Relaxed structures: amorphous Ge22Sb7Se43Te28

A learned potential made each cell by melting and quenching, and DFT then relaxed it at 0 K.

A cell of the glass, with its volume free (Ge22Sb6Se43Te28), relaxed in r2SCAN+rVV10:
99
Lattice="14.7582 0 0 0 14.7582 0 0 0 14.7582" pbc="T T T"
Se 12.463 2.246 0.034
Se 14.244 6.035 0.13
Ge 6.853 9.327 0.305
Te 10.583 8.734 0.368
Se 5.282 14.47 0.371
Ge 13.873 0.432 0.566
Se 8.876 0.869 0.551
Se 7.671 11.556 0.578
Ge 3.226 7.806 0.717
Te 1.625 1.419 0.852
Te 3.591 5.255 0.943
Te 13.694 10.812 1.436
Se 4.795 9.409 1.486
Sb 10.948 11.442 1.581
Te 8.444 8.012 1.873
Se 7.126 3.893 2.038
Ge 0.101 6.717 2.333
Se 1.696 8.482 2.399
Se 1.846 13.085 2.607
Te 12.78 14.644 2.841
Ge 14.337 12.578 3.215
Se 4.894 0.985 3.326
Te 9.152 4.76 3.298
Te 12.804 7.867 3.374
Se 8.265 13.676 3.406
Te 0.911 4.666 3.735
Se 5.21 11.766 3.877
Te 13.071 3.704 4.004
Se 10.88 10.747 4.122
Te 9.846 2.355 4.472
Ge 2.984 12.142 4.538
Sb 6.037 14.018 4.935
Ge 9.537 12.496 4.975
Te 4.065 2.647 5.099
Te 11.96 5.911 5.291
Sb 1.76 0.943 5.39
Te 1.44 10.294 5.512
Se 7.05 8.136 5.589
Te 14.259 12.18 5.769
Se 3.84 6.622 6.144
Se 10.926 14.139 6.12
Se 3.245 13.78 6.248
Se 8.049 11.445 6.477
Se 7.34 4.53 6.689
Te 14.753 6.374 6.697
Se 8.874 7.684 6.94
Sb 9.237 2.83 7.215
Ge 5.345 8.099 7.27
Se 11.856 9.652 7.474
Ge 9.495 9.888 7.588
Te 13.248 2.756 7.828
Se 4.417 10.171 7.794
Se 1.235 1.345 7.902
Se 11.18 4.456 7.87
Sb 2.738 3.646 8.141
Te 2.354 6.758 8.229
Te 7.612 0.39 8.575
Te 10.222 14.229 8.581
Te 6.078 12.779 8.78
Ge 6.57 4.665 8.956
Te 13.717 6.771 9.216
Se 4.883 3.041 9.531
Se 2.169 12.63 9.481
Te 5.885 7.096 9.595
Te 1.985 10.104 9.615
Ge 11.73 10.47 9.713
Se 13.11 12.396 9.716
Ge 14.028 4.237 9.796
Se 9.349 10.614 9.888
Se 8.329 3.787 10.3
Se 1.451 3.572 10.454
Ge 4.214 13.222 10.592
Ge 14.536 10.9 10.995
Se 9.917 7.138 11.329
Se 10.344 1.434 11.544
Se 12.729 9.31 11.533
Se 14.115 0.547 11.64
Se 3.664 0.496 11.699
Se 12.7 4.315 11.76
Se 2.099 6.139 12.044
Se 7.713 13.774 12.024
Ge 8.547 5.396 12.098
Ge 12.483 2.07 12.425
Ge 9.348 9.257 12.479
Te 4.508 11.466 12.597
Se 6.901 8.688 12.809
Te 6.167 5.643 13.116
Te 2.485 8.471 13.083
Se 0.45 12.007 13.051
Te 11.184 12.656 13.225
Ge 9.546 14.729 13.214
Se 6.139 3.037 13.308
Ge 13.59 13.706 13.336
Se 1.464 2.797 13.454
Ge 6.41 12.865 13.798
Se 9.796 4.406 13.89
Sb 3.066 13.879 13.874
Ge 1.53 5.092 14.12
Ge 8.016 3.067 14.744

A cell of the glass, with its volume free (Ge22Sb8Se43Te28), relaxed in r2SCAN+rVV10:
101
Lattice="14.8163 0 0 0 14.8163 0 0 0 14.8163" pbc="T T T"
Se 3.958 9.664 0.163
Se 7.635 7.649 0.811
Se 13.653 3.071 0.941
Ge 5.315 11.471 0.872
Ge 10.865 13.478 0.929
Se 4.8 13.842 0.987
Se 2.836 2.952 1.117
Te 9.969 4.345 1.059
Ge 14.394 11.159 1.196
Ge 0.8 1.8 1.403
Se 5.982 4.134 1.414
Sb 9.623 9.357 1.36
Se 0.203 8.858 1.496
Ge 7.949 2.785 1.623
Se 11.399 0.806 1.82
Ge 5.258 8.355 1.905
Se 11.211 7.312 2.212
Te 12.086 11.611 2.305
Te 8.694 12.994 2.296
Te 1.585 12.216 2.474
Ge 13.32 7.97 2.98
Se 14.487 5.894 3.341
Te 5.741 10.629 3.282
Ge 5.762 4.921 3.633
Se 7.767 1.747 3.723
Te 3.744 6.499 3.76
Sb 9.948 0.263 3.878
Te 0.171 1.383 3.887
Se 8.069 5.792 3.992
Sb 1.529 9.817 4.045
Te 11.315 3.438 4.543
Te 2.191 14.6 4.837
Se 9.56 9.265 4.87
Te 13.563 9.785 4.858
Se 5.265 3.28 5.254
Sb 2.8 4.385 5.561
Te 0.382 6.539 5.722
Ge 8.887 3.991 5.818
Ge 8.28 7.451 5.808
Te 12.385 6.146 6.469
Se 6.999 11.768 6.505
Te 12.039 1.791 6.645
Se 6.048 8.172 6.555
Te 2.445 11.056 6.641
Ge 9.081 10.631 6.757
Se 10.911 12.161 6.849
Te 3.051 1.315 6.986
Se 9.565 6.066 7.239
Se 8.292 0.395 7.266
Te 2.95 8.32 7.46
Te 14.733 11.714 7.606
Sb 6.034 5.169 7.917
Se 3.411 5.428 7.925
Te 12.587 8.47 7.959
Te 13.94 3.214 8.135
Ge 7.242 13.338 8.271
Te 0.88 1.178 8.668
Se 9.138 9.224 8.676
Ge 6.789 8.787 8.812
Se 5.081 13.829 9.045
Ge 9.419 1.068 9.241
Se 9.622 3.411 9.152
Ge 10.785 12.644 9.183
Se 11.558 0.047 9.563
Se 5.641 3.208 9.603
Se 6.421 6.76 9.994
Sb 0.646 8.257 9.961
Se 11.939 7.14 10.087
Te 1.153 12.299 10.062
Se 8.571 12.469 10.067
Se 0.829 5.656 10.313
Se 12.055 11.04 10.395
Te 5.185 10.073 10.518
Ge 7.738 3.171 10.656
Se 14.406 14.005 11.06
Se 8.056 0.856 11.183
Sb 5.672 12.749 11.403
Se 13.325 8.222 11.655
Se 2.378 8.526 11.942
Se 9.065 8.218 12.169
Ge 12.889 12.468 12.171
Ge 1.946 6.245 12.324
Se 0.824 2.802 12.405
Se 11.366 2.407 12.547
Se 8.044 4.576 12.517
Se 3.3 12.42 12.517
Te 12.138 4.846 12.566
Se 4.212 1.29 12.679
Se 3.971 5.052 12.777
Te 10.836 13.764 13.142
Sb 6.766 8.682 13.29
Te 14.516 10.858 13.433
Ge 2.897 3.075 13.54
Te 10.767 9.489 13.598
Ge 9.401 3.01 13.732
Ge 14.316 4.199 13.797
Ge 3.338 14.303 13.988
Te 7.429 11.334 14.119
Se 0.667 6.157 14.335
Se 7.991 1.278 14.587
Te 0.809 14.489 14.696

A cell of the glass, with its volume free (Ge22Sb6Se43Te28), relaxed in r2SCAN+rVV10:
99
Lattice="14.7173 0 0 0 14.7173 0 0 0 14.7173" pbc="T T T"
Te 9.291 6.925 0.052
Se 13.321 6.83 0.309
Se 4.647 6.056 0.526
Se 3.956 11.417 0.616
Ge 7.474 1.063 0.82
Se 7.713 3.412 0.796
Te 9.59 14.266 0.822
Se 3.618 2.284 0.965
Ge 2.896 4.586 1.099
Te 13.687 1.932 1.443
Se 1.224 13.944 1.522
Te 11.286 3.283 1.617
Te 10.125 8.912 1.798
Se 14.184 9.565 2.268
Se 6.182 0.001 2.489
Se 12.556 13.269 2.782
Sb 7.09 4.902 2.89
Ge 4.608 1.707 3.01
Te 1.761 5.351 3.301
Se 12.143 6.188 3.301
Sb 2.857 13.032 3.329
Ge 10.192 13.906 3.301
Te 3.463 9.194 3.372
Ge 13.588 11.255 3.835
Te 8.609 8.308 3.982
Ge 13.246 8.219 4.051
Te 3.937 6.598 4.35
Se 14.634 1.533 4.355
Se 5.486 3.438 4.362
Se 3.165 0.633 4.574
Se 9.012 12.315 4.587
Ge 12.932 0.112 4.741
Se 10.696 1.06 4.673
Ge 10.212 6.362 4.704
Se 8.899 4.396 4.804
Te 5.272 10.556 4.87
Se 12.038 9.993 5.129
Te 0.884 12.055 5.359
Se 0.038 7.221 5.62
Se 12.762 3.332 6.256
Te 7.219 1.081 6.494
Ge 8.593 13.585 6.581
Se 2.044 3.698 6.796
Te 13.256 13.295 6.868
Te 11.337 7.051 6.979
Te 3.761 11.475 7.208
Te 4.813 0.206 7.392
Te 0.154 8.805 7.609
Ge 14.657 3.259 7.742
Se 8.645 7.657 7.872
Ge 11.993 4.748 8.001
Te 6.038 8.332 7.979
Te 2.863 8.94 7.965
Te 7.485 11.783 8.091
Te 10.689 14.33 8.082
Se 6.601 4.691 8.998
Te 0.289 1.045 9.062
Sb 3.429 3.428 9.071
Se 10.194 3.782 9.233
Se 11.296 10.465 9.228
Se 13.96 4.997 9.269
Ge 9.638 12.307 9.433
Se 2.97 5.971 9.635
Ge 5.296 6.578 9.706
Te 1.805 12.458 9.665
Ge 9.736 8.594 9.776
Se 5.036 0.442 9.998
Se 1.514 2.599 10.679
Se 11.404 7.266 10.816
Se 14.27 9.291 10.819
Se 13.033 13.29 10.796
Se 7.974 9.518 11.01
Ge 3.755 13.411 11.03
Ge 6.967 3.855 11.207
Ge 10.335 5.163 11.178
Ge 12.653 10.963 11.327
Te 8.609 1.872 11.502
Se 9 13.063 11.621
Sb 1.905 10.122 11.715
Se 5.021 11.53 11.695
Se 5.517 7.509 11.882
Se 8.231 5.724 12.1
Se 4.91 3.426 12.204
Se 11.885 4.141 12.643
Ge 8.966 10.914 12.686
Sb 3.7 5.869 12.758
Te 11.935 14.494 12.759
Sb 0.083 6.279 12.99
Se 3.061 14.598 13
Te 6.833 0.349 13.077
Te 14.112 1.354 13.42
Te 11.367 10.346 13.504
Se 0.574 11.517 13.489
Se 1.829 8.004 13.732
Ge 5.752 12.437 13.901
Se 1.344 4.144 14.013
Ge 2.295 12.835 14.42
Se 7.449 10.722 14.459
Ge 11.48 5.341 14.695

A cell of the glass, with its volume free (Ge22Sb8Se43Te28), relaxed in r2SCAN+rVV10:
101
Lattice="14.8166 0 0 0 14.8166 0 0 0 14.8166" pbc="T T T"
Te 3.632 10.572 0.07
Se 6.927 12.627 0.105
Te 14.671 14.55 0.376
Te 8.852 5.348 0.526
Se 4.054 6.345 0.778
Te 6.461 3.018 0.906
Se 7.067 8.708 1.003
Te 2.612 2.661 1.142
Te 11.08 9.427 1.233
Ge 5.947 10.788 1.287
Te 0.446 11.604 1.807
Se 12.221 5.759 2.249
Te 0.259 8.827 2.242
Se 12.981 0.047 2.428
Te 9.848 0.825 2.369
Ge 12.998 12.512 2.822
Se 10.855 11.491 2.853
Ge 7.848 2.319 3.023
Te 1.385 5.304 2.977
Ge 11.705 7.873 3.237
Te 3.888 8.582 3.507
Te 6 11.75 3.704
Te 1.977 14.742 3.819
Se 8.984 4.214 3.933
Se 5.128 4.4 4.004
Sb 7.173 6.012 4.289
Ge 3.527 6.114 4.305
Te 8.517 9.786 4.277
Se 13.703 8.604 4.363
Se 6.519 1.13 4.618
Se 13.481 2.564 4.728
Ge 0.821 3.562 4.835
Se 10.486 1.16 4.873
Ge 6.004 9.372 4.921
Se 10.056 7.711 4.981
Se 2.62 1.976 5.155
Te 2.259 10.765 5.247
Te 13.286 13.223 5.405
Ge 1.191 13.101 5.748
Ge 8.438 0.489 5.878
Se 8.404 12.94 6.005
Se 3.243 6.554 6.636
Te 12.159 10.984 6.559
Ge 13.237 3.657 6.845
Se 0.454 4.9 6.799
Se 7.275 5.765 6.906
Se 5.654 9.427 7.212
Te 11.079 4.947 7.466
Ge 10.151 12.373 7.533
Te 4.992 13.34 7.505
Ge 5.065 5.391 7.637
Ge 3.696 10.851 7.6
Se 8.011 1.737 7.837
Se 0.996 14.386 7.776
Se 4.673 3.074 7.896
Se 11.209 14.319 8.434
Sb 2.176 2.764 8.579
Se 13.39 2.235 8.772
Sb 10.74 8.857 8.772
Se 0.817 8.933 8.942
Se 9.064 10.861 8.953
Ge 2.997 13.859 8.962
Ge 9.383 0.676 9.425
Ge 11.678 3.673 9.655
Se 13.798 12.193 9.725
Se 5.391 6.38 9.769
Se 8.947 7.307 9.908
Se 1.566 4.887 10.035
Ge 0.782 10.806 10.343
Se 3.278 0.971 10.412
Se 2.88 11.956 10.484
Se 9.992 2.507 10.853
Se 8.338 13.92 10.892
Se 12.06 9.093 10.953
Ge 3.529 5.691 11.053
Se 12.484 5.229 11.263
Sb 0.325 7.697 11.26
Se 12.952 0.531 11.576
Te 6.545 10.154 11.577
Ge 13.747 13.154 11.868
Se 2.88 7.743 11.993
Te 6.693 0.538 12.184
Sb 9.918 7.997 12.199
Ge 1.652 1.038 12.543
Se 4.113 3.912 12.535
Sb 14.02 3.577 12.626
Se 0.434 9.998 12.574
Se 8.864 10.364 12.626
Se 1.112 13.43 12.903
Te 7.503 5.994 13.01
Sb 5.19 12.254 13.058
Te 12.264 11.816 13.583
Ge 12.509 0.616 13.937
Sb 5.42 7.965 13.918
Te 8.402 1.992 14.001
Te 0.359 5.703 14.092
Te 10.46 13.849 14.124
Te 3.686 0.69 14.291
Ge 2.842 4.729 14.379
Se 12.254 2.908 14.47
Te 11.418 6.563 14.749

A cell of the glass, with its volume free (Ge22Sb6Se43Te28), relaxed in r2SCAN+rVV10:
99
Lattice="14.6952 0 0 0 14.6952 0 0 0 14.6952" pbc="T T T"
Se 1.187 11.393 0.161
Ge 8.297 0.12 0.314
Ge 12.98 4.946 0.375
Te 3.821 5.921 0.409
Se 7.407 8.019 0.602
Te 12.6 13.712 0.795
Se 13.632 8.442 1.017
Se 8.514 12.594 1.086
Se 12.163 2.896 1.197
Ge 7.429 5.767 1.356
Se 4.171 9.334 1.773
Ge 2.79 11.3 1.901
Se 4.401 13.043 1.895
Se 8.662 1.545 2.19
Se 13.692 6.311 2.187
Ge 1.613 1.771 2.302
Se 5.315 5.428 2.398
Se 3.948 1.936 2.811
Se 9.062 4.801 2.779
Te 0.59 3.914 3.324
Te 12.368 0.024 3.369
Se 10.492 8.37 3.396
Se 1.133 14.438 3.489
Ge 3.542 14.439 3.612
Te 9.625 14.563 3.83
Se 2.331 7.195 3.867
Ge 3.57 9.202 4.095
Te 1.689 11.009 4.226
Sb 7.634 9.655 4.333
Te 12.554 11.279 4.327
Ge 9.497 6.48 4.389
Sb 12.807 8.492 4.802
Se 6.452 2.693 5.12
Te 10.631 2.866 5.254
Se 7.496 7.286 5.331
Se 3.736 4.505 5.691
Se 5.264 9.755 5.654
Se 4.538 13.808 5.687
Te 0.325 2.755 5.863
Ge 2.159 6.226 6.02
Se 10.77 5.334 6.071
Se 8.625 11.209 6.24
Ge 10.997 10.97 6.39
Ge 5.645 1.046 6.546
Te 14.391 5.456 6.563
Te 0.616 13.382 6.75
Te 12.858 0.017 6.834
Sb 8.431 2.752 7.085
Se 11.615 8.75 7.122
Se 7.704 0.271 7.485
Te 0.012 8.608 7.632
Se 6.085 5.47 7.944
Te 2.783 7.937 7.893
Ge 4.099 4.134 7.993
Ge 12.547 3.405 8.285
Te 11.487 12.679 8.401
Se 4.32 1.83 8.468
Se 14.4 1.754 8.806
Te 4.554 11.195 8.996
Te 6.396 9.138 9.108
Te 10.482 1.85 9.375
Te 1.144 13.253 9.426
Te 2.365 5.377 9.536
Ge 13.877 11.436 9.691
Te 9.505 6.214 9.779
Se 10.27 10.418 9.885
Ge 7.112 5.285 10.032
Se 12.804 4.891 10.435
Te 1.529 2.669 10.547
Se 7.108 13.663 10.877
Se 7.174 3.075 10.969
Sb 10.373 3.913 11.264
Se 1.321 9.963 11.275
Ge 3.455 11.028 11.347
Te 7.293 10.126 11.644
Ge 11.624 10.32 11.75
Te 9.525 13.363 11.746
Se 5.906 6.427 11.823
Se 13.066 8.387 11.819
Ge 14.194 3.574 11.887
Te 12.936 12.492 12.111
Se 12.951 1.601 12.337
Te 3.359 13.445 12.363
Ge 6.171 4.232 12.832
Sb 8.329 7.776 12.838
Ge 5.88 13.452 12.893
Se 4.358 9.571 13.013
Se 9.747 0.745 13.219
Se 0.181 5.017 13.639
Te 3.854 3.533 13.734
Sb 1.819 9.126 13.721
Se 10.338 9.732 13.791
Ge 12.083 8.081 13.952
Se 11.047 5.975 14.141
Se 6.083 0.641 14.317
Se 7.969 4.165 14.356
Te 6.62 11.422 14.46
Ge 13.465 1.32 14.657
Se 1.162 1.439 14.671

A cell of the glass, with its volume free (Ge22Sb8Se43Te28), relaxed in r2SCAN+rVV10:
101
Lattice="14.7508 0 0 0 14.7508 0 0 0 14.7508" pbc="T T T"
Se 12.244 2.053 0.084
Se 3.564 0.669 0.348
Te 13.718 8.938 0.338
Te 1.875 9.75 0.415
Te 4.861 11.272 0.575
Te 10.768 8.323 0.836
Ge 7.587 2.919 0.922
Sb 2.935 3.002 1.249
Te 7.529 12.282 1.322
Te 4.698 7.083 1.411
Se 0.473 2.216 1.7
Se 8.215 5.129 1.9
Se 9.756 14.05 1.851
Ge 2.748 8.425 2.538
Se 13.961 13.245 2.62
Te 6.488 1.37 2.752
Ge 13.884 7.872 2.763
Sb 12.354 11.178 2.798
Ge 4.3 11.749 3.031
Se 12.075 6.29 3.136
Te 9.166 9.23 3.196
Se 2.902 13.643 3.287
Te 1.243 6.524 3.459
Ge 8.906 0.649 3.553
Se 10.299 2.582 3.638
Te 5.831 4.408 3.857
Te 6.742 12.03 4.021
Ge 8.655 4.231 4.085
Se 13.949 9.672 4.234
Se 3.244 9.961 4.268
Ge 10.549 7.481 4.556
Te 5.876 7.138 4.724
Se 3.474 3.897 4.894
Ge 13.341 13.456 4.886
Se 11.415 12.1 5.044
Se 12.727 0.998 5.154
Se 9.404 5.76 5.726
Se 8.866 14.427 5.735
Sb 2.526 13.399 5.866
Se 1.515 1.023 6.072
Se 5.476 0.806 6.176
Se 0.171 12.384 6.304
Ge 3.54 2.155 6.486
Ge 10.913 0.587 6.627
Se 11.247 8.615 6.566
Se 13.472 5.299 6.654
Sb 7.966 9.605 6.692
Te 5.342 10.878 6.787
Se 6.573 4.267 7.308
Ge 5.802 6.536 7.276
Se 3.491 6.866 7.719
Te 10.052 2.715 7.763
Ge 12.533 7.078 7.939
Ge 12.28 3.91 8.206
Se 8.85 11.562 8.234
Se 11.652 13.675 8.159
Ge 5.688 14.667 8.391
Ge 6.633 12.333 8.509
Se 3.201 2.95 8.715
Te 7.42 7.843 8.811
Se 13.964 2.37 8.898
Se 14.134 8.546 8.892
Se 3.413 14.287 9.06
Ge 5.451 3.497 9.228
Se 2.63 10.498 9.353
Ge 12.957 0.316 9.596
Se 11.459 5.692 9.584
Se 6.69 1.533 9.861
Se 0.029 13.532 9.912
Ge 3.375 6.605 10.075
Sb 12.783 10.505 10.113
Te 1.118 5.283 10.364
Ge 3.695 12.341 10.381
Se 6.015 12.008 10.808
Te 10.787 8.681 10.985
Te 5.481 5.343 11.064
Te 3.238 8.91 11.342
Se 11.688 0.709 11.564
Se 9.077 12.54 11.76
Te 8.817 3.492 11.895
Ge 0.822 14.022 12.097
Te 14.672 6.914 12.258
Te 14.528 10.535 12.266
Te 6.899 9.234 12.355
Ge 9.297 10.264 12.398
Se 0.753 1.61 12.464
Se 2.93 12.972 12.54
Te 11.534 13.135 12.553
Sb 4.926 1.651 13.114
Te 12.747 3.94 13.18
Te 9.646 5.713 13.315
Se 6.958 0.055 13.42
Se 2.302 4.191 13.677
Sb 9.074 1.438 13.943
Se 14.347 13.295 14.008
Te 2.725 7.064 14.121
Te 7.383 7.172 14.112
Ge 14.426 0.999 14.531
Se 5.721 3.756 14.454
Se 10.374 10.625 14.518
Sb 0.023 5.229 14.62
